Relaxed surfaces of BaCaGa4O8 (Imm2)

Miller indices refer to the conventional cell with roughly a = 8.3 Å, b = 9.2 Å, c = 5.2 Å. A slab's termination, or an adsorbate's site, needn't be the most stable one. Unless it was free, the lattice is the bulk crystal's, which may come from another functional.

A (100) slab (3 Ba, 3 Ca, 12 Ga and 24 O atoms), relaxed in r2SCAN with the first 14 atoms held:
42
Lattice="5.1586 0 0 0 9.1856 0 0 0 26.5695" pbc="T T F"
Ca 0.355 0 12.018
O 2.12 1.597 12.018
Ba 2.524 4.593 12.018
O 2.12 7.589 12.018
O 4.776 4.593 13.604
Ga 2.784 1.538 13.735
O 4.63 1.52 13.704
Ga 2.784 7.648 13.735
O 4.63 7.666 13.704
Ga 0.205 3.055 14.42
Ga 0.205 6.131 14.42
O 2.051 3.073 14.451
O 2.051 6.113 14.451
O 2.197 0 14.551
O 4.61 2.735 7.849
O 4.61 6.451 7.849
Ba 4.944 0 8.104
Ca 3.261 4.593 8.171
O 2.279 0 9.398
Ga 0.192 2.994 9.479
Ga 0.192 6.192 9.479
O 2.036 3.071 9.602
O 2.036 6.114 9.602
O 4.671 4.593 10.178
Ga 2.797 1.552 10.307
Ga 2.797 7.634 10.307
O 4.644 1.506 10.397
O 4.644 7.68 10.397
Ba 0.008 0 16.085
O 4.647 2.909 16.109
O 4.647 6.277 16.109
Ca 2.96 4.593 16.225
O 2.104 0 17.829
O 1.945 3.02 17.768
O 1.945 6.166 17.768
Ga 0.124 3.08 17.861
Ga 0.124 6.106 17.861
Ga 2.848 1.582 18.231
Ga 2.848 7.604 18.231
O 4.518 4.593 18.431
O 4.574 1.535 18.558
O 4.574 7.651 18.558

A (110) slab (4 Ba, 4 Ca, 16 Ga and 32 O atoms), relaxed in r2SCAN:
56
Lattice="5.1586 0 0 0 12.3377 0 0 0 28.0647" pbc="T T F"
O 0.807 2.241 7.394
Ba 0.03 12.282 8.075
Ga 0.115 3.278 8.571
O 4.78 9.739 8.701
Ga 3.073 9.648 8.974
O 2.34 11.35 9.027
O 4.75 4.874 9.119
O 4.604 2.194 9.941
O 2.136 8.462 9.884
Ga 0.255 5.666 10.613
Ga 2.821 11.968 10.731
O 2.076 5.6 10.787
O 4.665 11.86 10.799
Ca 0.405 9.558 10.966
Ca 3.048 3.501 11.1
Ga 2.824 7.237 11.086
O 4.668 7.29 11.109
O 2.051 1.241 11.158
Ga 0.213 1.158 11.26
O 2.16 10.81 11.992
O 4.784 4.653 12.068
O 2.232 7.922 12.724
O 4.808 1.759 12.896
O 2.13 3.398 13.245
Ga 2.81 9.593 13.226
Ga 0.292 3.438 13.276
O 4.659 9.596 13.267
Ba 0.014 6.843 13.917
Ba 2.593 0.666 14.148
Ga 2.871 4.071 14.789
O 4.71 4.111 14.82
Ga 0.23 10.253 14.839
O 2.079 10.251 14.797
O 2.229 5.75 15.169
O 4.812 11.924 15.341
O 2.205 2.856 15.996
O 4.739 9.037 16.073
Ga 2.793 6.351 16.804
O 4.63 6.268 16.907
O 2.088 0.219 16.956
Ga 0.245 0.272 16.978
Ca 0.469 4.008 16.965
Ca 2.985 10.288 17.099
O 4.655 1.909 17.278
Ga 0.242 7.878 17.334
O 2.085 7.987 17.266
Ga 2.835 1.842 17.452
O 2.025 5.315 18.123
O 4.715 11.385 18.18
O 2.171 2.635 18.945
O 4.919 8.497 19.038
Ga 0.494 10.199 19.091
O 2.201 10.108 19.364
Ga 2.694 4.231 19.494
Ba 2.609 7.565 19.99
O 3.387 5.268 20.671

A (011) slab (3 Ba, 3 Ca, 12 Ga and 24 O atoms), relaxed in r2SCAN with the first 14 atoms held:
42
Lattice="6.6864 0 0 -1.6131 6.4889 0 0 0 28.1361" pbc="T T F"
Ba 4.718 1.539 12.398
O 0.756 2.496 12.729
O 2.833 5.153 12.729
Ca 0.41 4.907 12.755
O -1.368 6.297 13.512
Ga 1.087 1.33 14.12
Ga 4.045 5.113 14.12
O 2.872 0.969 14.361
O 4.826 3.467 14.361
O 0.826 4.582 15.076
Ga -0.528 3.461 15.626
Ga 1.587 6.167 15.626
O 0.368 1.852 15.738
O 3.365 5.684 15.738
Ba -1.562 6.449 8.2
O 2.491 0.938 8.272
O 4.764 3.846 8.272
Ca 2.685 3.129 8.499
O 0.824 4.583 8.952
Ga -0.644 3.592 9.535
Ga 1.432 6.247 9.535
O 0.075 1.931 9.913
O 3.217 5.95 9.913
O 2.903 2.958 10.724
Ga 1.454 1.868 11.14
Ga 3.611 4.627 11.14
O 2.293 0.229 11.194
O 5.404 4.208 11.194
Ba 2.785 3.051 16.809
Ca 6.676 0.008 17.144
O 2.462 0.159 17.263
O 5.513 4.061 17.263
O 4.901 1.396 17.838
Ga 3.782 0.145 18.608
Ga 5.845 2.783 18.608
O 0.949 2.399 18.705
O 2.974 4.989 18.705
O 6.648 0.03 19.778
Ga 1.403 1.07 19.811
Ga 4.373 4.869 19.811
O 3.039 0.626 20.201
O 5.199 3.388 20.201

A (310) slab (4 Ba, 4 Ca, 16 Ga and 32 O atoms), relaxed in r2SCAN with the first 23 atoms held:
56
Lattice="5.1586 0 0 2.5793 14.3807 0 0 0 26.4573" pbc="T T F"
O 2.051 5.374 11.266
Ga 5.363 5.382 11.301
O 4.699 11.671 11.389
O 4.776 3.675 11.642
Ca 2.934 13.201 11.846
O 2.197 8.347 12.05
O 2.12 0.35 12.303
Ga 2.784 6.64 12.391
O 4.63 6.648 12.426
O 2.051 11.262 13.026
Ga 5.363 11.236 13.05
Ba 2.524 3.221 13.161
Ga 2.784 9.587 13.272
O 4.63 9.56 13.296
Ga 5.363 14.183 13.931
O 7.209 14.175 13.897
O 2.12 6.092 14.019
O 4.776 12.476 14.273
Ca 5.513 7.621 14.476
O 4.776 2.767 14.68
O 2.12 9.151 14.934
Ga 0.205 1.06 15.022
O 2.051 1.068 15.056
Ba 5.079 0.187 8.237
O 4.503 11.196 8.52
O 4.638 2.602 8.744
Ga 2.852 10.753 9.085
O 2.263 9.152 9.192
O 4.892 14.033 9.344
Ca 3.209 4.367 9.467
O 7.18 12.309 9.636
O 4.752 5.901 9.668
Ga 5.326 12.244 9.751
Ba 5.164 8.456 10.28
O 2.065 2.473 10.421
Ga 5.374 2.46 10.407
Ga 2.829 0.829 10.687
O 4.678 0.731 10.773
O 4.632 5.558 15.705
Ga 2.807 5.766 15.724
Ba 2.713 12.058 15.746
O 2.079 4.066 15.927
Ga 5.411 3.952 16.044
O 4.588 0.245 16.559
Ga 2.733 8.731 16.641
O 4.516 9.227 16.578
Ca 2.992 2.25 16.806
O 2.203 7.041 16.843
O 5.137 2.763 17.517
Ga 5.472 10.404 17.466
O 5.094 12.182 17.507
O 2.052 10.141 17.649
Ga 0.278 0.99 18.109
O 2.062 0.754 18.156
Ga 5.76 13.723 18.209
O 7.15 14.207 19.213

A (211) slab (4 Ba, 4 Ca, 16 Ga and 32 O atoms), relaxed in r2SCAN with the first 23 atoms held:
56
Lattice="6.6864 0 0 -2.3668 9.6087 0 0 0 27.6083" pbc="T T F"
O 0.129 1.121 11.624
Ga 3.2 7.302 11.558
Ga 1.461 2.308 12.063
Ba 4.718 3.625 12.166
O 2.872 5.663 12.323
Ca 0.033 8.72 12.407
Ga 1.087 5.311 12.575
O 2.456 8.61 12.628
O 2.816 1.399 12.919
Ga 6.035 0.317 13.08
O 0.756 3.599 13.179
O 0.368 6.642 13.633
O -1.745 8.941 13.975
O 5.355 1.631 14.184
Ga 3.577 1.357 14.596
O 4.826 4.785 14.662
Ga -0.528 5.972 15.1
Ba 2.728 7.289 15.204
Ca 0.41 2.776 15.445
O 0.882 9.327 15.36
Ga -0.903 8.975 15.613
O 2.833 2.665 15.666
O 0.826 5.063 15.956
O 0.655 3.873 8.184
O 4.129 0.339 8.32
O -0.338 7.439 8.621
Ga -0.894 3.787 8.926
Ga 1.079 8.446 9.136
Ba 0.066 0.084 9.221
Ca 2.132 4.939 9.434
O 4.555 5.066 9.396
Ga 3.507 1.509 9.695
O 5.16 2.333 9.793
O 2.429 7.378 9.85
Ga -0.984 6.415 9.973
O 2.634 0.024 10.385
O 2.454 2.863 10.544
O 0.234 5.303 10.902
O -1.722 7.59 11.19
Ga 4.061 3.965 16.105
O -1.24 7.259 16.238
O 0.555 0.625 16.585
O 5.366 3.038 17.014
O 3.325 5.343 17.157
Ga 1.551 5.167 17.633
Ga 0.069 0.179 18.268
O 2.995 8.434 18.27
O 1.267 3.605 18.509
Ca 4.968 6.304 18.459
O 0.707 6.549 18.503
Ga 1.179 8.274 18.498
Ga -0.512 3.224 18.74
Ba 3.296 2.17 18.803
O -0.302 9.274 18.798
O 6.076 1.462 19.325
O 4.982 4.344 19.466

A (100) slab (12 Ba, 12 Ca, 48 Ga and 96 O atoms), relaxed in r2SCAN with the first 72 atoms held:
168
Lattice="10.535 0 0 0.4311 17.9913 0 0 0 28.155" pbc="T T F"
Ba 5.241 0.048 12.018
O 7.655 1.868 12.018
O 10.439 3.431 12.018
Ca 8.183 4.189 12.018
Ba 2.715 4.546 12.018
O 5.129 6.365 12.018
O 7.913 7.929 12.018
Ca 5.657 8.687 12.018
Ba 10.724 9.043 12.018
O 2.603 10.863 12.018
O 5.387 12.427 12.018
Ca 3.131 13.184 12.018
Ba 8.198 13.541 12.018
O 10.612 15.361 12.018
O 2.861 16.925 12.018
Ca 0.605 17.682 12.018
O 3.817 2.582 13.604
O 1.291 7.08 13.604
O 9.3 11.578 13.604
O 6.774 16.076 13.604
O 1.066 1.205 13.704
Ga 8.031 1.317 13.735
Ga 0.178 2.823 13.735
O 6.425 4.215 13.704
O 9.075 5.703 13.704
Ga 5.505 5.815 13.735
Ga 8.187 7.321 13.735
O 3.899 8.713 13.704
O 6.549 10.201 13.704
Ga 2.979 10.313 13.735
Ga 5.661 11.819 13.735
O 1.373 13.21 13.704
O 4.023 14.699 13.704
Ga 0.453 14.811 13.735
Ga 3.135 16.317 13.735
O 9.382 17.708 13.704
Ga 2.764 1.317 14.42
Ga 5.446 2.823 14.42
Ga 0.238 5.815 14.42
Ga 2.92 7.321 14.42
Ga 8.247 10.313 14.42
Ga 0.394 11.819 14.42
Ga 5.721 14.811 14.42
Ga 8.403 16.317 14.42
O 6.334 1.205 14.451
O 1.157 4.215 14.451
O 3.808 5.703 14.451
O 9.167 8.713 14.451
O 1.282 10.201 14.451
O 6.641 13.21 14.451
O 9.291 14.699 14.451
O 4.115 17.708 14.451
O 9.085 2.582 14.551
O 6.559 7.08 14.551
O 4.033 11.578 14.551
O 1.507 16.076 14.551
Ba 10.508 0.048 16.137
O 2.387 1.868 16.137
O 5.172 3.431 16.137
Ca 2.915 4.189 16.137
Ba 7.982 4.546 16.137
O 10.396 6.365 16.137
O 2.646 7.929 16.137
Ca 0.389 8.687 16.137
Ba 5.456 9.043 16.137
O 7.87 10.863 16.137
O 10.655 12.427 16.137
Ca 8.398 13.184 16.137
Ba 2.93 13.541 16.137
O 5.344 15.361 16.137
O 8.129 16.925 16.137
Ca 5.872 17.682 16.137
O 10.155 5.578 7.705
O 5.197 3.383 7.841
O 8.229 17.322 7.79
O 2.093 1.79 7.861
Ba 7.925 4.678 8.023
Ba 10.44 0.265 8.069
Ca 2.981 3.851 8.114
Ca 6.117 17.871 8.184
Ga 8.438 16.382 9.324
O 9.156 2.504 9.407
Ga 0.213 5.734 9.365
O 6.701 6.882 9.4
Ga 2.682 1.296 9.501
Ga 5.425 2.88 9.549
O 3.849 5.754 9.529
O 1.422 16.242 9.499
O 4.099 17.7 9.488
O 1.272 10.257 9.638
O 3.96 11.692 9.563
O 6.603 13.228 9.648
O 9.234 14.784 9.606
O 6.33 1.266 9.721
O 1.276 4.207 9.716
O 9.153 8.703 9.671
Ga 2.948 7.261 9.917
Ga 0.474 11.8 9.937
Ga 5.692 14.715 9.876
O 6.607 16.252 9.888
Ga 8.249 10.18 9.961
Ga 8.069 1.314 10.325
O 3.737 2.612 10.291
Ga 0.223 2.836 10.313
Ga 5.555 5.807 10.295
O 1.232 7.049 10.257
Ga 8.237 7.24 10.315
Ga 3 10.358 10.263
Ga 5.594 11.821 10.27
Ga 0.385 14.925 10.255
Ga 3.075 16.374 10.269
O 1.053 1.181 10.418
O 6.402 4.181 10.435
O 9.164 5.669 10.415
O 3.836 8.718 10.378
O 6.541 10.251 10.379
O 9.266 11.609 10.363
O 1.27 13.309 10.352
O 4.003 14.792 10.386
O 9.333 17.674 10.382
O 1.268 10.177 17.737
O 6.618 13.177 17.72
O 9.38 14.665 17.741
O 6.326 1.256 17.776
O 9.05 2.613 17.792
O 1.054 4.314 17.803
O 3.788 5.796 17.769
O 9.117 8.679 17.773
Ga 8.284 10.31 17.83
Ga 0.439 11.832 17.843
Ga 8.453 16.236 17.841
O 4.052 17.714 17.777
Ga 2.784 1.362 17.892
Ga 5.378 2.826 17.885
Ga 0.169 5.93 17.9
Ga 2.86 7.378 17.886
O 3.953 11.607 17.864
Ga 5.77 14.803 17.86
O 1.448 16.044 17.898
Ga 8.033 1.184 18.194
Ga 0.258 2.804 18.218
Ga 3.164 16.257 18.238
Ga 5.477 5.719 18.279
O 6.391 7.257 18.267
O 6.545 10.262 18.434
O 1.492 13.203 18.439
O 1.057 1.262 18.517
O 6.387 4.232 18.507
O 9.018 5.788 18.549
O 9.368 17.699 18.484
O 3.745 2.696 18.592
Ga 5.641 11.876 18.606
O 4.064 14.75 18.626
O 1.207 7.246 18.656
O 3.884 8.704 18.667
Ga 2.898 10.292 18.654
O 9.371 11.499 18.748
Ga 8.223 7.386 18.831
Ga 0.428 14.73 18.79
O 6.916 15.878 18.755
Ca 5.902 8.875 19.971
Ca 3.196 12.847 20.041
Ba 10.656 9.261 20.086
Ba 8.141 13.674 20.132
O 2.309 10.785 20.294
O 5.412 12.379 20.314
O 8.014 8.326 20.365
O 10.37 14.574 20.45
